Relaxed surfaces of TiMnFe4 (P-3m1)

Miller indices refer to the conventional cell with roughly a = 4.1 Å, c = 5.1 Å. A slab's termination, or an adsorbate's site, needn't be the most stable one. Unless it was free, the lattice is the bulk crystal's, which may come from another functional.

A (0001) slab (12 Fe, 3 Mn and 3 Ti atoms, net moment 35.6 μB), relaxed in r2SCAN with the first 6 atoms held:
18
Lattice="4.1448 0 0 -2.0724 3.5895 0 0 0 29.0417" pbc="T T F"
Fe 0 2.393 12.447
Fe 2.072 1.197 13.143
Mn 0 0 14.046
Fe 0 2.393 14.95
Fe 2.072 1.197 15.645
Ti 0 0 16.595
Fe 0 2.393 7.473
Fe 2.072 1.197 8.197
Mn 0 0 8.79
Fe 0 2.393 9.844
Fe 2.072 1.197 10.598
Ti 0 0 11.461
Fe 0 2.393 17.515
Fe 2.072 1.197 18.207
Mn 0 0 19.167
Fe 0 2.393 20.066
Fe 2.072 1.197 20.585
Ti 0 0 21.559

A (01-12) slab (20 Fe, 5 Mn and 5 Ti atoms, net moment 61.4 μB), relaxed in r2SCAN:
30
Lattice="4.1448 0 0 0 8.8044 0 0 0 23.1749" pbc="T T F"
Mn 2.072 4.437 7.14
Ti 0 0.016 7.291
Fe 2.072 1.487 7.53
Fe 0 2.846 7.546
Fe 0 5.899 7.541
Fe 2.072 7.277 7.655
Fe 2.072 0.02 9.495
Ti 2.072 2.963 9.475
Fe 0 4.441 9.473
Fe 2.072 5.82 9.536
Mn 0 7.393 9.501
Fe 0 1.38 9.571
Fe 0 2.938 11.532
Fe 2.072 7.385 11.523
Mn 2.072 1.452 11.587
Ti 0 5.854 11.587
Fe 0 8.769 11.643
Fe 2.072 4.323 11.652
Fe 0 1.523 13.604
Fe 2.072 5.887 13.638
Fe 2.072 2.883 13.68
Mn 0 4.314 13.674
Fe 0 7.266 13.702
Ti 2.072 8.745 13.7
Fe 2.072 4.431 15.52
Fe 0 0.057 15.629
Fe 2.072 1.416 15.645
Fe 0 5.808 15.634
Ti 0 2.887 15.884
Mn 2.072 7.271 16.035

A (10-11) slab (16 Fe, 4 Mn and 4 Ti atoms, net moment 49.2 μB), relaxed in r2SCAN with the first 12 atoms held:
24
Lattice="4.1448 0 0 2.0724 6.2341 0 0 0 25.0604" pbc="T T F"
Mn 2.072 4.184 10.342
Fe 4.145 6.181 10.285
Fe 4.145 2.188 10.4
Ti 4.145 0.034 11.81
Fe 2.072 2.067 11.779
Fe 4.145 4.234 11.841
Fe 2.072 4.114 13.22
Fe 2.072 0.121 13.335
Mn 4.145 2.117 13.277
Fe 0 0.001 14.713
Ti 4.145 4.201 14.744
Fe 2.072 2.167 14.776
Mn 4.145 6.159 7.233
Fe 4.145 2.1 7.445
Fe 2.072 4.226 7.556
Fe 4.145 0.075 8.844
Fe 4.145 4.143 8.818
Ti 2.072 2.058 8.861
Mn 2.072 0.096 16.211
Fe 4.145 2.041 16.206
Fe 2.072 4.195 16.234
Fe 4.145 4.184 17.521
Fe 2.072 6.167 17.538
Ti 2.072 2.116 17.645

A (11-20) slab (20 Fe, 5 Mn and 5 Ti atoms, net moment 61.7 μB), relaxed in r2SCAN:
30
Lattice="5.097 0 0 0 7.179 0 0 0 22.9896" pbc="T T F"
Ti 0 0 7.22
Mn 2.548 0 7.372
Fe 1.616 2.416 7.356
Fe 3.481 4.763 7.356
Fe 4.153 2.397 7.474
Fe 0.944 4.782 7.474
Fe 0.926 1.177 9.383
Fe 3.44 1.198 9.423
Ti 0 3.59 9.446
Mn 2.548 3.59 9.434
Fe 1.657 5.981 9.423
Fe 4.171 6.002 9.383
Ti 0 0 11.495
Mn 2.548 0 11.495
Fe 1.624 2.374 11.495
Fe 4.132 2.381 11.495
Fe 0.965 4.798 11.495
Fe 3.473 4.805 11.495
Ti 0 3.59 13.543
Fe 0.926 1.177 13.606
Fe 3.44 1.198 13.567
Mn 2.548 3.59 13.556
Fe 1.657 5.981 13.567
Fe 4.171 6.002 13.606
Fe 4.153 2.397 15.515
Fe 0.944 4.782 15.515
Mn 2.548 0 15.617
Fe 1.616 2.416 15.633
Fe 3.481 4.763 15.633
Ti 0 0 15.77

A (10-10) slab (12 Fe, 3 Mn and 3 Ti atoms, net moment 37.3 μB), relaxed in r2SCAN with the first 6 atoms held:
18
Lattice="4.1448 0 0 0 5.097 0 0 0 24.2721" pbc="T T F"
Fe 0 0.949 10.94
Fe 0 3.452 10.94
Fe 2.072 1.645 12.136
Fe 2.072 4.148 12.136
Ti 0 0 13.333
Mn 0 2.548 13.333
Fe 2.072 3.275 7.363
Fe 2.072 0.713 7.486
Fe 0 1.684 8.48
Fe 0 4.181 8.491
Mn 2.072 2.522 9.731
Ti 2.072 5.077 9.757
Fe 2.072 3.464 14.524
Fe 2.072 0.926 14.572
Fe 0 4.132 15.716
Fe 0 1.603 15.772
Ti 2.072 0.163 16.912
Mn 2.072 2.692 16.892

A (10-12) slab (20 Fe, 5 Mn and 5 Ti atoms, net moment 62.9 μB), relaxed in r2SCAN:
30
Lattice="4.1448 0 0 0 8.8044 0 0 0 24.3092" pbc="T T F"
Fe 2.072 1.247 7.498
Fe 0 5.555 7.473
Mn 2.072 7.372 7.789
Ti 0 2.993 7.938
Fe 0 0.506 8.624
Fe 2.072 4.926 8.623
Fe 0 6.912 9.412
Fe 2.072 2.558 9.477
Ti 2.072 0.018 10.024
Mn 0 4.417 10.046
Fe 0 1.959 10.729
Fe 2.072 6.341 10.702
Fe 2.072 3.989 11.53
Fe 0 8.418 11.538
Mn 2.072 1.499 12.155
Ti 0 5.901 12.155
Fe 0 3.384 12.771
Fe 2.072 7.814 12.779
Fe 0 1.039 13.58
Fe 2.072 5.462 13.607
Ti 2.072 2.981 14.285
Mn 0 7.386 14.263
Fe 2.072 0.44 14.833
Fe 0 4.891 14.897
Fe 0 2.493 15.685
Fe 2.072 6.877 15.686
Ti 0 0.006 16.371
Mn 2.072 4.431 16.52
Fe 2.072 1.751 16.812
Fe 0 6.247 16.836

A (12-32) slab (36 Fe, 9 Mn and 9 Ti atoms, net moment 112.1 μB), relaxed in r2SCAN:
54
Lattice="6.5695 0 0 1.3395 9.6386 0 0 0 24.3745" pbc="T T F"
Mn 0.876 4.898 7.339
Ti 0.293 0.144 7.411
Fe 2.64 2.992 7.468
Fe 5.151 6.205 7.502
Fe 3.379 7.948 7.541
Fe 4.517 1.406 7.552
Ti 5.232 3.726 8.44
Mn 5.942 8.593 8.402
Fe 2.552 0.529 8.629
Fe 3.169 5.276 8.641
Fe 1.385 7.03 8.62
Fe 0.688 2.205 8.673
Fe 5.988 5.897 9.705
Fe 5.28 1.072 9.758
Mn 3.312 2.679 9.824
Fe 1.268 4.244 9.815
Ti 3.979 7.489 9.791
Fe 1.912 9.091 9.807
Fe 3.349 0.034 10.951
Ti 1.323 1.61 11.048
Fe 5.829 3.179 11.029
Fe 3.988 4.832 10.951
Mn 1.984 6.393 11.019
Fe 6.549 8.004 10.96
Mn 5.9 0.528 12.187
Fe 3.9 2.12 12.221
Fe 2.045 3.796 12.159
Ti 6.57 5.347 12.187
Fe 4.525 6.899 12.216
Fe 2.669 8.574 12.154
Fe 7.31 7.515 13.345
Ti 5.247 9.084 13.327
Fe 1.882 1.022 13.424
Fe 6.59 2.691 13.414
Mn 4.586 4.302 13.356
Fe 2.581 5.862 13.424
Fe 4.658 1.603 14.567
Ti 2.59 3.205 14.584
Fe 5.301 6.45 14.56
Mn 3.258 8.015 14.551
Fe 7.859 9.623 14.617
Fe 7.151 4.797 14.669
Fe 2.678 0.527 15.745
Fe 3.4 5.418 15.733
Fe 5.881 8.49 15.702
Fe 5.185 3.664 15.754
Ti 1.338 6.968 15.935
Mn 0.628 2.101 15.972
Fe 3.191 2.746 16.833
Fe 2.053 9.288 16.822
Fe 1.419 4.49 16.873
Fe 3.93 7.703 16.906
Ti 4.937 0.912 16.964
Mn 5.694 5.797 17.035

A (11-21) slab (48 Fe, 12 Mn and 12 Ti atoms, net moment 147.7 μB), relaxed in r2SCAN:
72
Lattice="7.179 0 0 0 11.0044 0 0 0 26.2187" pbc="T T F"
Ti 0.298 0.392 7.466
Fe 4.914 10.102 7.833
Fe 1.357 4.663 7.856
Fe 6.26 3.817 8.03
Fe 2.459 9.479 8.102
Mn 3.673 3.346 8.188
Mn 7.175 8.76 8.174
Fe 4.759 7.789 8.635
Fe 1.252 2.386 8.709
Fe 2.377 7.099 8.948
Fe 6.011 1.617 9.025
Ti 3.525 0.83 9.108
Ti 7.153 6.286 9.211
Fe 4.809 5.373 9.603
Fe 1.203 10.922 9.637
Fe 2.426 4.762 9.914
Fe 5.999 10.276 9.877
Mn 0.03 3.973 10.296
Mn 3.625 9.477 10.255
Fe 4.8 3.099 10.541
Fe 1.212 8.58 10.506
Fe 5.984 7.947 10.793
Fe 2.426 2.424 10.865
Ti 0.029 1.593 11.241
Ti 3.599 7.073 11.172
Fe 4.779 0.7 11.519
Fe 1.188 6.206 11.54
Fe 2.405 0.055 11.834
Fe 5.977 5.557 11.8
Mn 0.014 10.189 12.119
Mn 3.607 4.693 12.158
Fe 1.213 3.881 12.522
Fe 4.795 9.387 12.502
Fe 2.384 8.729 12.729
Fe 5.986 3.227 12.774
Ti 3.603 2.333 13.124
Ti 7.166 7.853 13.095
Fe 4.782 6.959 13.444
Fe 1.205 1.457 13.489
Fe 5.974 0.799 13.717
Fe 2.376 6.305 13.697
Mn 7.161 5.493 14.061
Mn 3.576 11.001 14.1
Fe 4.792 4.628 14.419
Fe 1.185 10.131 14.385
Fe 2.402 3.98 14.678
Fe 5.989 9.486 14.7
Ti 7.169 3.112 15.047
Ti 3.561 8.592 14.978
Fe 4.785 2.239 15.426
Fe 1.164 7.761 15.354
Fe 2.377 1.606 15.712
Fe 5.969 7.086 15.678
Mn 3.559 6.212 15.923
Mn 7.143 0.708 15.964
Fe 1.164 5.424 16.305
Fe 4.769 10.914 16.342
Fe 5.96 4.813 16.616
Fe 2.387 10.268 16.582
Ti 3.616 3.899 17.008
Ti 0.064 9.355 17.111
Fe 4.757 8.569 17.193
Fe 1.212 3.086 17.271
Fe 2.338 7.799 17.51
Fe 6.009 2.396 17.584
Mn 3.593 1.426 18.045
Mn 7.096 6.839 18.031
Fe 1.131 0.706 18.117
Fe 4.508 6.369 18.189
Fe 5.854 0.083 18.386
Fe 2.232 5.522 18.363
Ti 3.291 9.794 18.753
